Relaxed surfaces of BaGe2 (Pnma)

Miller indices refer to the conventional cell with roughly a = 9.1 Å, b = 6.8 Å, c = 11.7 Å. A slab's termination, or an adsorbate's site, needn't be the most stable one. Unless it was free, the lattice is the bulk crystal's, which may come from another functional.

A (210) slab with CO added as an adsorbate (Ba16CGe32O), relaxed in RPBE with the first 28 atoms held:
50
Lattice="11.8365 0 0 0 16.7929 0 0 0 24.0296" pbc="T T F"
Ge 3.937 7.486 6.716
Ge 1.982 15.882 6.716
Ge 11.548 0.047 7.292
Ge 6.207 8.443 7.292
Ba 3.837 4.203 7.79
Ba 2.081 12.599 7.79
Ge 1.865 1.301 8.105
Ge 4.053 9.698 8.105
Ge 7.023 3.566 8.679
Ge 10.732 11.963 8.679
Ba 1.29 7.77 8.776
Ba 4.628 16.166 8.776
Ge 4.739 7.449 9.245
Ge 1.179 15.846 9.245
Ba 10.642 2.526 9.438
Ba 7.113 10.923 9.438
Ge 7.471 1.223 9.54
Ge 10.284 9.619 9.54
Ba 8.07 6.711 9.758
Ba 9.685 15.108 9.758
Ge 1.708 4.72 10.333
Ge 4.21 13.117 10.333
Ge 5.341 2.43 10.41
Ge 0.577 10.826 10.41
Ge 11.259 5.582 11.119
Ge 6.495 13.979 11.119
Ge 7.626 3.291 11.197
Ge 10.128 11.688 11.197
Ba 3.74 9.747 11.747
Ba 2.234 1.094 11.766
Ge 1.564 6.888 11.945
Ge 4.376 15.165 12.013
Ba 4.793 5.46 12.056
Ba 1.156 13.847 12.104
Ge 10.686 0.496 12.249
Ge 7.065 8.975 12.285
Ge 0.786 3.837 12.593
Ba 7.252 0.264 12.76
Ge 4.826 12.821 12.843
Ba 10.544 8.558 12.895
C 0.601 5.739 13.349
Ge 7.711 6.724 13.398
Ge 9.935 15.082 13.479
Ba 8.01 12.221 13.749
Ba 9.739 4.084 13.977
Ge 5.556 7.966 14.202
Ge 0.288 16.306 14.224
O 11.753 6.116 14.356
Ge 9.91 0.602 14.763
Ge 7.814 8.912 14.827
